Relaxed structures from a DFT study of F on O's site in a stack of amorphous Al2O3 between TaN(001) electrodes with 4.8 more O per nm²

They can include metastable forms and reference structures, such as a clean host or a free molecule. Learned potentials proposed many of the starting structures, and made any amorphous part.

A periodic cell (Al74FN65O122Ta65), relaxed in r2SCAN:
327
Lattice="11.2093 0 0 0 11.2093 0 0.498 0.6534 28.3626" pbc="T T T"
Ta 10.246 6.828 0.003
N 0.651 0.171 0.082
Ta 2.847 0.576 0.117
N 9.134 1.964 0.12
N 2.316 2.78 0.109
N 6.627 3.682 0.114
N 10.796 4.53 0.094
N 3.901 5.366 0.072
N 5.603 7.956 0.092
Ta 7.833 8.323 0.101
Ta 0.965 9.155 0.134
N 3.114 9.646 0.117
Ta 5.264 10.21 0.13
N 7.416 10.574 0.211
Ta 9.667 11.046 0.222
N 4.544 3.148 2.043
N 5.953 5.82 2.035
Ta 4.881 0.957 2.127
N 0.278 2.362 2.114
N 1.683 5.038 2.096
Ta 1.28 7.238 2.067
Ta 0.334 0.262 2.202
N 2.641 0.646 2.246
N 7.051 1.608 2.226
Ta 8.174 6.286 2.185
N 3.533 7.452 2.206
Ta 5.804 7.91 2.226
Ta 10.035 8.778 2.151
Ta 9.27 1.942 2.331
Ta 2.381 2.915 2.304
Ta 6.554 3.821 2.309
N 8.694 4.105 2.27
Ta 10.86 4.377 2.282
Ta 3.83 5.252 2.271
N 10.379 6.6 2.325
N 7.912 8.524 2.315
Ta 2.94 9.534 2.294
N 5.088 9.941 2.317
N 0.836 9.389 2.422
Ta 7.208 10.605 2.377
N 9.42 10.915 2.398
Ta 2.655 0.758 4.338
Ta 11.178 2.31 4.332
Ta 4.253 3.242 4.262
Ta 1.856 4.869 4.323
Ta 6.164 5.772 4.296
N 1.324 6.981 4.299
N 10.778 4.511 4.432
N 8.302 6.382 4.45
Ta 3.361 7.629 4.448
Ta 7.672 8.408 4.434
N 9.973 8.846 4.436
N 3.179 9.845 4.427
N 0.608 0.135 4.482
N 4.772 1.076 4.457
Ta 6.908 1.337 4.463
N 8.964 2.06 4.476
N 6.434 3.522 4.457
N 3.983 5.467 4.474
N 5.544 7.923 4.489
Ta 5.367 10.14 4.456
N 7.614 10.5 4.499
Ta 9.668 11.127 4.533
N 2.097 2.777 4.589
Ta 8.527 4.231 4.58
Ta 1.019 9.166 4.614
Ta 10.447 6.694 4.658
N 4.461 3.213 6.472
N 1.758 5.033 6.542
N 7.012 1.505 6.587
Ta 9.261 1.753 6.63
N 11.303 2.489 6.576
Ta 6.616 3.802 6.605
Ta 10.859 4.623 6.634
N 5.984 5.878 6.579
Ta 1.175 7.151 6.597
Ta 10.071 8.735 6.62
Ta 2.948 9.584 6.573
Ta 7.161 10.449 6.589
N 9.374 10.785 6.65
Ta 0.339 0.279 6.718
N 2.581 0.626 6.663
N 8.8 3.921 6.7
Ta 3.884 5.204 6.67
Ta 8.135 6.073 6.666
N 3.419 7.438 6.662
N 7.844 8.332 6.718
N 4.995 10.224 6.656
Ta 4.791 1.168 6.812
Ta 2.246 2.856 6.802
Ta 5.605 8.075 6.774
N 10.226 6.649 6.889
N 0.869 9.361 6.859
N 7.329 10.55 8.72
Ta 6.788 1.471 8.75
N 9.067 1.883 8.756
Ta 4.315 3.168 8.781
N 6.425 3.629 8.833
N 10.772 4.504 8.78
Ta 1.734 4.792 8.781
N 4.016 5.364 8.796
N 1.329 7.034 8.776
N 9.922 8.821 8.814
N 2.964 9.647 8.767
Ta 9.647 11.041 8.758
Ta 2.45 0.712 8.942
Ta 11.29 2.375 8.922
Ta 8.55 4.033 8.859
N 8.131 6.224 8.877
Ta 3.559 7.554 8.914
Ta 5.165 9.919 8.869
N 0.469 11.35 8.943
N 4.653 0.927 8.985
N 2.182 2.762 9.045
Ta 7.648 8.431 9.023
Ta 10.429 6.721 9.076
N 5.668 7.753 9.056
Ta 0.861 9.106 9.157
Ta 6.115 5.64 9.393
O 6.604 1.29 10.765
O 11.187 2.357 10.837
O 8.683 3.867 10.756
O 3.355 7.394 10.757
O 7.962 8.763 10.843
O 2.728 0.673 10.899
O 4.209 2.931 10.864
O 1.767 4.868 10.893
O 10.532 6.427 10.938
O 4.951 10.246 10.911
O 9.656 11.128 10.889
Al 4.683 1.007 10.97
O 0.808 9.2 10.965
O 6.143 5.331 11.187
Al 2.859 3.696 11.734
Al 8.877 9.842 11.847
Al 10.637 1.059 11.852
Al 0.65 5.854 11.906
Al 7.721 1.52 12.102
Al 9.623 3.831 12.212
Al 3.294 6.797 12.374
Al 4.269 9.526 12.364
O 9.361 2.09 12.633
Al 2.448 0.698 12.73
Al 6.749 4.58 12.694
O 1.528 7.191 12.739
Al 0.916 9.087 12.75
O 4.399 0.96 12.762
O 6.639 2.775 12.848
O 3.451 5.059 12.819
O 2.62 9.919 12.828
O 7.9 11.054 12.806
O 2.076 2.612 12.912
O 11.177 4.503 12.933
O 4.595 7.83 12.929
O 10.112 9.184 12.912
O 0.575 11.497 12.982
O 8.471 4.829 13.139
O 7.211 7.164 13.167
Al 5.456 1.885 13.829
Al 6.137 8.322 13.856
O 5.183 9.914 13.949
Al 8.493 6.383 13.975
Al 0.788 3.511 14.224
O 5.756 4.878 14.162
Al 3.989 4.528 14.442
O 10.045 7.074 14.499
Al 7.934 10.963 14.592
O 2.626 0.417 14.738
Al 9.906 8.966 14.702
O 0.625 9.271 14.665
O 6.672 1.025 14.83
O 4.281 2.743 14.807
O 7.746 9.171 14.791
Al 0.47 11.446 14.873
O 9.719 11.063 15.02
O 0.774 1.998 15.081
O 2.281 4.092 15.149
Al 3.87 10.379 15.081
Al 2.632 2.139 15.467
Al 6.067 5.932 15.534
O 10.663 4.211 15.587
O 7.845 6.02 15.562
O 4.006 6.051 15.589
O 5.834 7.741 15.565
Al 10.829 5.962 15.654
O 1.311 6.505 15.827
O 3.185 8.837 15.753
Al 1.512 8.318 15.879
Al 6.283 0.766 16.537
O 9.814 9.105 16.546
O 4.729 11.127 16.486
Al 2.581 5.261 16.567
Al 4.315 7.732 16.592
Al 6.919 8.993 16.568
O 7.535 10.712 16.736
O 0.468 11.137 16.692
Al 9.827 10.955 16.919
Al 9.807 3.433 16.995
O 9.976 6.364 17.142
O 2.606 1.867 17.241
O 8.169 4.037 17.235
O 9.713 1.698 17.286
O 4.036 4.272 17.342
O 6.145 5.544 17.288
Al 8.184 5.872 17.342
O 6.152 2.116 17.483
F 7.721 7.728 17.53
O 0.985 8.357 17.575
O 5.313 8.918 17.591
Al 6.474 3.735 17.738
Al 10.452 7.964 17.702
O 1.617 4.306 17.776
Al 1.652 0.469 17.899
O 3.394 6.904 17.988
Al 4.433 10.396 18.151
O 2.729 10.393 18.346
Al 3.07 3.237 18.407
Al 4.675 5.488 18.625
O 10.264 3.998 18.704
O 9.706 10.89 18.774
Al 1.989 7.696 18.906
Al 10.057 1.434 19.006
Al 0.609 4.739 19.088
O 0.625 1.295 19.233
O 8.25 5.824 19.212
O 5.819 4.053 19.329
O 9.937 8.173 19.322
O 0.731 6.448 19.362
O 5.201 11.079 19.591
O 3.384 4.674 19.701
O 7.464 9.053 19.731
O 5.788 6.586 19.768
O 3.146 1.987 19.856
Al 7.418 7.303 19.882
Al 9.134 9.703 20.007
Al 9.04 4.369 20.107
O 9.223 2.362 20.319
O 1.666 8.433 20.485
Al 1.502 2.064 20.558
O 1.066 3.808 20.568
Al 11.156 7.684 20.583
Al 6.134 5.081 20.683
Al 6.509 10.385 20.665
Al 4.415 1.092 20.962
O 8.197 10.997 20.952
O 7.579 4.364 21.35
O 10.083 5.333 21.259
Al 3.442 4.275 21.403
O 10.113 9.088 21.445
Al 8.717 1.289 21.647
O 7.899 7.106 21.699
O 5.949 0.584 21.788
O 4.804 5.351 21.809
O 5.903 9.114 21.838
Al 0.587 4.924 22.025
O 3.541 11.029 21.95
O 4.192 2.754 22.056
O 0.583 6.85 22.081
O 1.399 1.434 22.171
Al 1.78 8.187 22.39
O 10.153 0.62 22.494
O 2.308 4.956 22.607
Al 9.178 6.191 22.582
O 3.57 8.127 22.628
O 1.113 9.858 22.695
O 7.693 2.087 22.847
Al 4.488 9.731 22.789
Al 10.568 10.103 22.76
Al 6.918 8.06 22.854
O 11.127 3.558 22.966
Al 7.491 3.809 23.044
Al 4.383 6.582 22.992
Al 2.141 11.235 23.028
Al 11.177 1.854 23.313
Al 6.509 0.772 23.471
O 8.797 4.803 23.649
O 5.948 6.894 23.705
Al 4.539 3.028 23.819
O 6.009 4.091 23.947
O 9.841 7.224 23.875
O 7.816 8.848 24.088
O 5.627 10.32 24.065
O 1.599 7.84 24.342
O 5.133 1.498 24.371
O 3.906 5.731 24.441
O 3.194 10.33 24.357
O 1.064 0.836 24.535
O 10.343 9.833 24.497
O 9.931 2.322 24.599
O 2.894 3.197 24.561
Al 10.226 4.099 24.57
Al 2.309 4.939 24.579
O 0.47 5.266 24.569
O 7.789 11.462 24.641
Al 11.349 6.959 24.814
Al 5.57 5.484 25.125
Al 9.259 8.466 25.129
Al 7.015 9.971 25.307
Al 4.516 11.311 25.335
Al 2.501 8.961 25.374
Al 8.851 1.333 25.54
Al 2.076 2.021 25.586
Al 11.306 10.814 25.606
O 9.53 4.567 26.201
O 10.554 7.621 26.245
O 5.014 4.162 26.334
O 2.242 5.425 26.34
O 6.499 6.37 26.336
O 3.805 8.348 26.339
O 3.301 1.038 26.352
O 0.842 2.865 26.434
O 8.216 9.181 26.438
O 1.362 9.892 26.366
O 7.714 2.206 26.498
O 5.758 10.685 26.46
O 10.083 11.674 26.484
Ta 9.314 4.644 27.988
Ta 4.891 3.873 28.136
Ta 2.274 5.623 28.137
N 5.375 1.787 28.219
Ta 6.693 6.535 28.181
N 1.736 7.647 28.228
Ta 3.874 8.167 28.237
Ta 7.41 2.133 28.338
Ta 0.535 2.976 28.312
N 8.749 6.756 28.297
N 10.452 9.597 28.349

A periodic cell (Al74FN65O122Ta65), relaxed in r2SCAN:
327
Lattice="11.2093 0 0 0 11.2093 0 0.498 0.6534 28.3626" pbc="T T T"
Ta 10.242 6.824 0.002
N 0.647 0.165 0.082
Ta 2.842 0.571 0.114
N 9.13 1.959 0.118
N 2.313 2.776 0.11
N 6.625 3.678 0.112
N 10.793 4.525 0.095
N 3.896 5.364 0.073
N 5.601 7.951 0.094
Ta 7.832 8.32 0.1
Ta 0.961 9.149 0.132
N 3.11 9.641 0.115
Ta 5.261 10.206 0.129
N 7.412 10.569 0.21
Ta 9.664 11.043 0.219
N 4.543 3.145 2.042
N 5.952 5.816 2.031
Ta 4.882 0.955 2.127
N 0.278 2.36 2.114
N 1.683 5.034 2.097
Ta 1.279 7.234 2.065
Ta 10.036 8.774 2.149
Ta 0.334 0.259 2.201
N 2.642 0.643 2.244
N 7.051 1.606 2.225
Ta 8.172 6.279 2.191
N 3.532 7.451 2.207
Ta 5.803 7.906 2.228
Ta 9.271 1.94 2.328
Ta 2.381 2.911 2.304
Ta 6.553 3.819 2.307
N 8.693 4.101 2.27
Ta 10.86 4.376 2.282
Ta 3.83 5.251 2.272
N 10.378 6.596 2.326
N 7.912 8.52 2.313
Ta 2.94 9.532 2.292
N 5.089 9.938 2.313
N 0.836 9.387 2.42
Ta 7.208 10.604 2.377
N 9.421 10.911 2.393
Ta 2.662 0.763 4.335
Ta 11.183 2.311 4.331
Ta 4.257 3.244 4.261
Ta 1.86 4.871 4.325
Ta 6.168 5.774 4.295
N 1.325 6.982 4.299
N 10.782 4.511 4.434
Ta 3.366 7.629 4.449
Ta 7.675 8.41 4.432
N 9.978 8.843 4.435
N 3.182 9.847 4.423
N 0.615 0.136 4.476
N 4.778 1.078 4.457
Ta 6.913 1.339 4.461
N 8.969 2.06 4.475
N 6.438 3.525 4.457
N 3.986 5.468 4.474
N 8.305 6.383 4.458
N 5.548 7.925 4.493
Ta 5.371 10.141 4.451
N 7.618 10.502 4.499
Ta 9.673 11.127 4.526
N 2.101 2.78 4.591
Ta 8.532 4.231 4.578
Ta 1.025 9.166 4.613
Ta 10.449 6.692 4.659
N 4.467 3.22 6.471
N 1.761 5.034 6.547
N 7.019 1.504 6.582
Ta 9.269 1.756 6.628
N 11.311 2.488 6.579
Ta 6.625 3.804 6.606
Ta 10.861 4.626 6.633
N 5.993 5.88 6.574
Ta 1.183 7.153 6.596
Ta 10.08 8.74 6.619
Ta 2.967 9.584 6.569
Ta 7.169 10.448 6.59
N 9.381 10.788 6.638
Ta 0.345 0.28 6.707
N 2.59 0.627 6.661
N 8.806 3.923 6.702
Ta 3.891 5.208 6.67
Ta 8.143 6.073 6.674
N 3.428 7.439 6.665
N 7.856 8.334 6.719
N 5.008 10.229 6.653
Ta 4.796 1.177 6.811
Ta 2.254 2.858 6.804
Ta 5.617 8.075 6.78
N 0.885 9.366 6.85
N 10.234 6.653 6.89
Ta 6.798 1.478 8.743
N 7.344 10.555 8.723
Ta 9.666 11.048 8.745
N 9.085 1.891 8.752
Ta 4.329 3.174 8.781
N 6.437 3.637 8.835
N 10.785 4.512 8.783
Ta 1.752 4.793 8.785
N 4.032 5.367 8.797
N 1.344 7.034 8.775
N 9.931 8.828 8.813
N 2.983 9.65 8.763
Ta 2.468 0.719 8.943
Ta 11.311 2.39 8.923
Ta 8.562 4.034 8.864
N 8.138 6.224 8.884
Ta 3.576 7.556 8.916
Ta 5.178 9.921 8.871
N 0.488 11.366 8.926
N 4.667 0.928 8.983
N 2.203 2.766 9.049
Ta 7.658 8.436 9.022
Ta 10.444 6.728 9.073
N 5.682 7.752 9.059
Ta 0.879 9.111 9.127
Ta 6.129 5.638 9.416
O 6.61 1.32 10.758
O 11.217 2.371 10.834
O 8.69 3.858 10.773
O 3.387 7.39 10.762
O 2.74 0.683 10.901
O 4.227 2.938 10.864
O 1.803 4.879 10.908
O 10.542 6.424 10.938
O 7.971 8.759 10.856
O 0.851 9.206 10.933
O 4.962 10.252 10.913
O 9.699 11.153 10.868
Al 4.696 1.018 10.969
O 6.154 5.326 11.21
Al 2.894 3.707 11.755
Al 8.905 9.87 11.802
Al 10.663 1.082 11.853
Al 0.662 5.856 11.902
Al 7.744 1.586 12.067
Al 9.636 3.857 12.229
Al 3.3 6.785 12.376
Al 4.264 9.546 12.365
O 9.388 2.113 12.64
Al 2.469 0.704 12.74
Al 6.745 4.61 12.745
O 1.54 7.194 12.729
Al 0.944 9.084 12.71
O 7.933 11.107 12.744
O 4.412 0.968 12.758
O 3.505 5.057 12.847
O 10.175 9.195 12.827
O 2.614 9.934 12.814
O 2.101 2.625 12.928
O 6.654 2.789 12.872
O 11.2 4.513 12.941
O 0.592 0.315 12.995
O 4.555 7.848 12.967
O 8.481 4.842 13.171
O 7.086 7.075 13.248
Al 5.474 1.872 13.839
Al 6.067 8.321 13.888
O 5.192 9.931 13.942
Al 8.474 6.398 13.988
Al 0.83 3.522 14.232
O 5.807 4.856 14.252
Al 4.031 4.528 14.49
O 10.052 7.069 14.454
Al 7.97 10.995 14.506
Al 9.95 8.961 14.588
O 7.919 9.159 14.567
O 0.612 9.246 14.661
O 2.669 0.405 14.763
O 6.656 0.962 14.836
O 4.303 2.729 14.82
Al 0.464 11.464 14.875
O 9.745 11.051 14.983
O 0.805 2.005 15.091
Al 3.902 10.353 15.135
O 2.32 4.113 15.173
Al 2.66 2.138 15.477
O 10.661 4.2 15.569
Al 10.83 5.949 15.628
Al 6.053 6.026 15.562
O 4.091 6.098 15.596
O 7.848 6.201 15.618
O 5.929 7.917 15.7
O 3.193 8.805 15.732
O 1.308 6.485 15.784
Al 1.532 8.279 15.837
Al 7.603 8.843 16.334
O 9.59 8.998 16.506
Al 6.298 0.634 16.557
Al 2.612 5.305 16.619
O 7.651 10.645 16.635
O 4.771 10.97 16.578
Al 4.32 7.773 16.697
O 0.391 11.124 16.685
Al 9.742 11.008 16.894
Al 9.777 3.434 16.963
O 9.966 6.335 17.123
O 2.589 1.858 17.241
O 8.134 4.034 17.153
O 9.661 1.7 17.257
O 4.079 4.207 17.332
O 6.149 5.538 17.293
Al 8.159 5.837 17.38
O 6.239 2.028 17.456
O 0.944 8.355 17.516
Al 6.426 3.68 17.676
F 7.664 7.691 17.674
Al 10.438 7.929 17.686
O 1.627 4.291 17.782
Al 1.572 0.502 17.89
O 3.237 6.715 17.898
O 4.87 8.715 18.028
Al 4.309 10.32 18.272
Al 3.062 3.218 18.408
O 2.606 10.46 18.411
Al 4.684 5.446 18.617
O 10.228 3.97 18.681
O 9.647 10.9 18.745
Al 1.96 7.663 18.863
Al 9.999 1.452 18.991
Al 0.576 4.721 19.063
O 0.561 1.334 19.217
O 8.243 5.797 19.229
O 5.844 3.995 19.302
O 0.667 6.441 19.318
O 9.927 8.198 19.291
O 5.158 11.102 19.629
O 3.406 4.636 19.699
O 5.764 6.521 19.778
O 7.441 9.043 19.765
O 3.112 1.986 19.868
Al 7.367 7.286 19.875
Al 9.103 9.705 20
Al 9.012 4.347 20.121
O 9.182 2.364 20.321
Al 1.466 2.06 20.548
O 1.655 8.399 20.451
O 1.042 3.813 20.555
Al 11.136 7.684 20.56
Al 6.106 5.015 20.678
Al 6.478 10.377 20.672
O 8.174 11.003 20.941
Al 4.397 1.078 20.967
O 10.06 5.31 21.262
Al 3.422 4.246 21.404
O 7.558 4.345 21.366
O 10.096 9.085 21.427
Al 8.689 1.284 21.652
O 7.883 7.095 21.697
O 5.934 0.572 21.812
O 4.79 5.311 21.82
O 5.883 9.103 21.849
Al 0.566 4.915 22.014
O 3.523 11.017 21.958
O 4.178 2.732 22.062
O 0.562 6.84 22.057
O 1.372 1.42 22.16
Al 1.767 8.17 22.367
O 10.129 0.61 22.492
O 2.287 4.94 22.601
Al 9.157 6.18 22.578
O 3.553 8.111 22.62
O 1.098 9.842 22.675
Al 10.552 10.092 22.748
Al 4.47 9.719 22.794
O 7.68 2.078 22.867
Al 6.903 8.046 22.852
O 11.113 3.547 22.963
Al 4.37 6.564 22.979
Al 2.12 11.222 23.02
Al 7.475 3.8 23.06
Al 11.159 1.843 23.308
Al 6.494 0.762 23.486
O 8.783 4.796 23.657
O 5.933 6.879 23.702
Al 4.528 3.013 23.822
O 9.829 7.215 23.869
O 5.993 4.079 23.959
O 7.798 8.831 24.091
O 5.607 10.304 24.079
O 1.582 7.829 24.333
O 5.12 1.486 24.387
O 3.888 5.726 24.437
O 3.173 10.316 24.357
O 1.051 0.825 24.529
O 10.332 9.823 24.489
O 9.922 2.313 24.601
O 2.882 3.188 24.561
Al 10.215 4.09 24.567
Al 2.295 4.929 24.571
O 0.457 5.257 24.569
O 7.776 11.445 24.649
Al 11.335 6.949 24.81
Al 5.552 5.481 25.12
Al 9.247 8.457 25.124
Al 7 9.955 25.309
Al 4.499 11.293 25.338
Al 2.485 8.946 25.368
Al 8.84 1.321 25.538
Al 2.063 2.009 25.581
Al 11.295 10.801 25.601
O 9.524 4.56 26.202
O 10.543 7.613 26.243
O 5.001 4.164 26.337
O 2.233 5.416 26.339
O 6.487 6.367 26.333
O 3.794 8.341 26.337
O 3.286 1.026 26.353
O 0.835 2.856 26.436
O 8.208 9.171 26.439
O 1.35 9.88 26.364
O 7.708 2.2 26.497
O 5.746 10.675 26.466
O 10.075 11.664 26.482
Ta 9.309 4.639 27.988
Ta 4.888 3.87 28.137
Ta 2.269 5.618 28.133
N 5.369 1.783 28.218
Ta 6.689 6.53 28.176
N 1.73 7.641 28.224
Ta 3.868 8.161 28.235
Ta 7.405 2.13 28.336
Ta 0.532 2.971 28.311
N 8.744 6.752 28.301
N 10.448 9.592 28.347

A periodic cell (Al74N65O123Ta65), relaxed in r2SCAN:
327
Lattice="11.2093 0 0 0 11.2093 0 0.498 0.6534 28.3626" pbc="T T T"
N 0.665 0.157 0.091
Ta 2.864 0.567 0.107
N 9.161 1.949 0.124
N 2.337 2.77 0.113
N 6.641 3.668 0.112
N 10.828 4.515 0.1
N 3.914 5.358 0.083
N 5.619 7.945 0.093
Ta 7.85 8.307 0.086
Ta 0.975 9.142 0.13
N 3.129 9.633 0.119
Ta 5.279 10.194 0.12
N 7.43 10.562 0.207
Ta 9.684 11.032 0.211
N 4.557 3.139 2.046
N 5.973 5.817 2.039
Ta 4.896 0.947 2.131
N 0.288 2.357 2.108
N 1.709 5.026 2.113
Ta 1.284 7.232 2.072
Ta 10.053 8.77 2.15
Ta 0.348 0.255 2.206
N 2.656 0.632 2.237
N 7.065 1.594 2.22
Ta 8.194 6.278 2.176
N 3.54 7.44 2.205
Ta 5.813 7.908 2.229
Ta 9.285 1.927 2.328
Ta 2.397 2.901 2.304
Ta 6.565 3.81 2.303
N 8.711 4.093 2.271
Ta 10.881 4.371 2.286
Ta 3.851 5.243 2.276
N 10.393 6.591 2.31
N 7.928 8.511 2.311
Ta 2.949 9.518 2.288
N 5.096 9.935 2.313
N 0.849 9.383 2.42
Ta 7.222 10.589 2.37
N 9.432 10.904 2.392
Ta 2.668 0.752 4.329
Ta 11.188 2.3 4.327
Ta 4.257 3.231 4.265
Ta 1.869 4.858 4.349
Ta 6.175 5.763 4.294
N 1.34 6.971 4.298
N 6.441 3.515 4.448
N 10.786 4.5 4.427
N 8.311 6.379 4.442
Ta 3.375 7.624 4.449
Ta 7.675 8.403 4.432
N 9.98 8.839 4.433
N 3.185 9.839 4.421
N 0.623 0.127 4.477
N 4.785 1.071 4.457
Ta 6.923 1.33 4.461
N 8.975 2.051 4.478
N 3.993 5.464 4.467
N 5.553 7.915 4.492
Ta 5.372 10.136 4.452
N 7.621 10.494 4.495
Ta 9.678 11.117 4.526
N 2.101 2.764 4.588
Ta 8.539 4.227 4.574
Ta 10.457 6.689 4.644
Ta 1.026 9.158 4.612
N 4.474 3.207 6.468
N 7.019 1.503 6.587
Ta 9.267 1.748 6.633
N 11.311 2.481 6.58
Ta 6.625 3.803 6.588
Ta 10.824 4.626 6.604
N 1.737 5.027 6.568
N 5.994 5.87 6.578
Ta 1.18 7.149 6.586
Ta 10.076 8.746 6.617
Ta 2.966 9.577 6.57
Ta 7.167 10.447 6.588
N 9.373 10.785 6.641
Ta 0.341 0.27 6.699
N 2.59 0.621 6.654
N 8.789 3.913 6.705
Ta 3.889 5.196 6.653
Ta 8.147 6.077 6.66
N 3.423 7.428 6.662
N 7.848 8.33 6.715
N 5.007 10.219 6.655
Ta 4.798 1.165 6.81
Ta 2.256 2.854 6.796
Ta 5.611 8.069 6.778
N 0.883 9.359 6.845
N 10.232 6.66 6.88
N 7.336 10.553 8.729
Ta 6.789 1.466 8.75
N 9.076 1.894 8.757
Ta 4.318 3.17 8.776
N 6.446 3.64 8.807
N 10.795 4.509 8.763
Ta 1.745 4.772 8.79
N 4.021 5.353 8.781
N 1.324 7.027 8.761
N 9.919 8.821 8.812
N 2.98 9.638 8.764
Ta 9.653 11.043 8.753
Ta 2.466 0.702 8.945
Ta 11.295 2.379 8.93
Ta 8.575 4.041 8.875
N 8.125 6.222 8.869
Ta 3.552 7.538 8.913
Ta 5.172 9.921 8.878
N 0.479 11.361 8.917
N 4.66 0.923 8.981
N 2.188 2.745 9.034
Ta 7.642 8.43 9.029
Ta 10.434 6.728 9.074
N 5.66 7.747 9.058
Ta 0.873 9.109 9.123
Ta 6.108 5.638 9.414
O 3.341 7.302 10.731
O 6.592 1.343 10.763
O 11.215 2.327 10.82
O 8.735 3.937 10.758
O 2.73 0.675 10.889
O 4.2 2.936 10.852
O 1.751 4.842 10.9
O 10.531 6.427 10.927
O 7.934 8.753 10.867
O 0.841 9.2 10.92
O 4.955 10.265 10.912
O 9.653 11.144 10.869
Al 4.68 1.034 10.974
O 6.114 5.308 11.199
Al 2.856 3.685 11.757
Al 8.853 9.877 11.822
Al 10.611 1.078 11.857
Al 0.632 5.839 11.909
Al 7.667 1.592 12.126
Al 9.557 3.882 12.279
Al 3.263 6.792 12.376
Al 4.246 9.626 12.395
O 9.33 2.126 12.615
Al 2.429 0.705 12.742
O 1.505 7.192 12.713
Al 0.918 9.098 12.704
O 4.397 0.955 12.761
Al 6.639 4.685 12.811
O 3.46 5.052 12.826
O 10.157 9.188 12.795
O 2.576 9.954 12.785
O 7.868 11.113 12.775
O 2.084 2.586 12.913
O 6.577 2.817 12.895
O 4.506 7.897 12.907
O 0.548 0.303 12.978
O 11.138 4.508 12.952
O 8.395 4.813 13.227
O 6.945 6.933 13.26
Al 5.413 1.887 13.881
Al 6.006 8.291 13.859
O 5.163 9.946 13.969
Al 8.346 6.356 14.068
Al 0.689 3.539 14.306
O 5.695 4.835 14.322
O 9.92 7.056 14.438
Al 3.909 4.505 14.491
Al 9.914 8.951 14.547
O 7.876 9.081 14.47
Al 7.883 10.952 14.549
O 0.587 9.266 14.639
O 2.641 0.374 14.781
O 4.195 2.72 14.826
O 6.61 1.018 14.909
O 9.694 11.039 14.945
Al 0.396 11.43 14.857
O 0.732 1.978 15.065
O 2.186 4.123 15.169
Al 3.891 10.333 15.207
Al 2.569 2.113 15.463
O 10.529 4.204 15.58
O 3.87 5.998 15.559
Al 5.936 6.022 15.621
Al 10.678 5.969 15.629
O 5.819 7.92 15.608
O 7.724 6.138 15.703
O 1.129 6.567 15.718
O 3.191 8.795 15.825
Al 1.484 8.355 15.895
Al 7.619 8.72 16.258
O 9.572 8.991 16.414
Al 2.378 5.517 16.506
O 7.632 10.562 16.501
Al 6.342 0.589 16.637
O 4.766 11.004 16.639
O 0.341 11.125 16.669
Al 4.333 7.628 16.796
Al 9.689 10.988 16.868
Al 9.568 3.448 16.978
O 9.586 1.697 17.236
O 2.548 1.855 17.231
O 7.896 4.08 17.213
O 9.903 6.328 17.154
O 5.571 6.178 17.349
O 4.642 3.772 17.536
O 0.773 8.413 17.51
Al 8.133 5.936 17.562
O 1.82 4.35 17.748
O 7.646 7.723 17.689
Al 10.276 7.96 17.693
O 2.976 6.87 17.785
Al 1.533 0.487 17.874
O 6.592 1.679 17.88
Al 6.377 3.353 17.986
O 4.959 8.775 18.074
Al 4.276 10.406 18.313
Al 3.193 3.184 18.385
O 2.572 10.415 18.35
O 10.25 3.95 18.596
O 9.593 10.869 18.721
Al 4.875 5.345 18.788
Al 1.782 7.712 18.83
Al 6.37 8.042 18.882
Al 9.992 1.408 18.965
Al 0.615 4.691 18.97
O 0.56 1.301 19.206
O 8.21 5.637 19.339
O 0.612 6.401 19.303
O 9.892 8.21 19.324
O 6.112 4.232 19.476
O 3.484 4.613 19.666
O 7.272 9.299 19.664
O 5.072 11.121 19.71
O 5.678 6.736 19.766
O 3.141 1.978 19.858
Al 9.019 9.658 20.008
Al 9.099 4.294 20.157
O 9.265 2.334 20.326
O 1.538 8.42 20.423
Al 1.486 2.084 20.515
O 1.004 3.803 20.47
Al 6.758 5.578 20.638
Al 11.029 7.577 20.596
Al 6.472 10.502 20.744
Al 4.394 1.135 21.021
O 8.207 10.999 21.031
O 10.134 5.371 21.269
O 7.745 4.283 21.426
Al 3.727 4.35 21.382
O 9.995 9.007 21.491
Al 8.741 1.297 21.681
O 5.955 0.658 21.839
O 5.027 5.465 21.775
Al 0.661 4.915 21.942
O 7.722 6.834 21.864
O 5.914 9.154 21.875
O 3.556 11.05 22.006
O 1.409 1.431 22.133
O 4.269 2.774 22.067
O 0.643 6.822 22.078
Al 1.774 8.201 22.285
O 10.177 0.608 22.513
O 2.406 4.922 22.507
Al 9.136 6.094 22.614
O 3.548 8.145 22.574
O 1.094 9.853 22.656
Al 10.537 10.071 22.734
Al 4.488 9.722 22.816
O 7.746 2.065 22.933
O 11.187 3.568 22.947
Al 4.394 6.603 22.942
Al 6.901 8.022 22.851
Al 2.123 11.224 23.012
Al 7.503 3.794 23.07
Al 11.216 1.856 23.279
Al 6.536 0.784 23.513
O 8.825 4.745 23.738
Al 4.577 3.042 23.829
O 5.841 7.037 23.841
O 9.848 7.175 23.872
O 6.032 4.118 23.983
O 7.829 8.832 24.072
O 5.635 10.341 24.088
O 1.609 7.842 24.34
O 5.165 1.519 24.422
O 3.9 5.716 24.392
O 3.203 10.311 24.372
O 1.098 0.818 24.518
O 2.913 3.181 24.549
Al 2.332 4.918 24.511
O 10.358 9.803 24.49
O 10.014 2.305 24.609
Al 10.284 4.082 24.56
O 0.521 5.248 24.585
O 7.811 11.437 24.681
Al 11.374 6.945 24.771
Al 5.566 5.553 25.081
Al 9.267 8.433 25.095
Al 7.028 9.94 25.293
Al 4.534 11.303 25.331
Al 2.507 8.946 25.36
Al 8.896 1.324 25.516
Al 2.101 2.002 25.561
Al 11.326 10.792 25.579
O 9.597 4.537 26.223
O 10.586 7.591 26.24
O 5.009 4.192 26.334
O 2.291 5.395 26.327
O 3.81 8.328 26.345
O 3.315 1.028 26.362
O 0.88 2.837 26.442
O 6.514 6.354 26.351
O 8.23 9.138 26.434
O 1.376 9.88 26.373
O 7.765 2.2 26.496
O 5.767 10.661 26.473
O 10.116 11.655 26.483
Ta 9.338 4.633 27.991
Ta 4.914 3.868 28.112
Ta 2.295 5.596 28.106
N 5.399 1.781 28.222
Ta 6.709 6.515 28.18
N 1.767 7.624 28.247
Ta 3.905 8.158 28.22
Ta 7.435 2.124 28.321
Ta 0.564 2.955 28.3
N 8.768 6.74 28.291
Ta 10.761 7.464 28.327
N 10.465 9.574 28.348
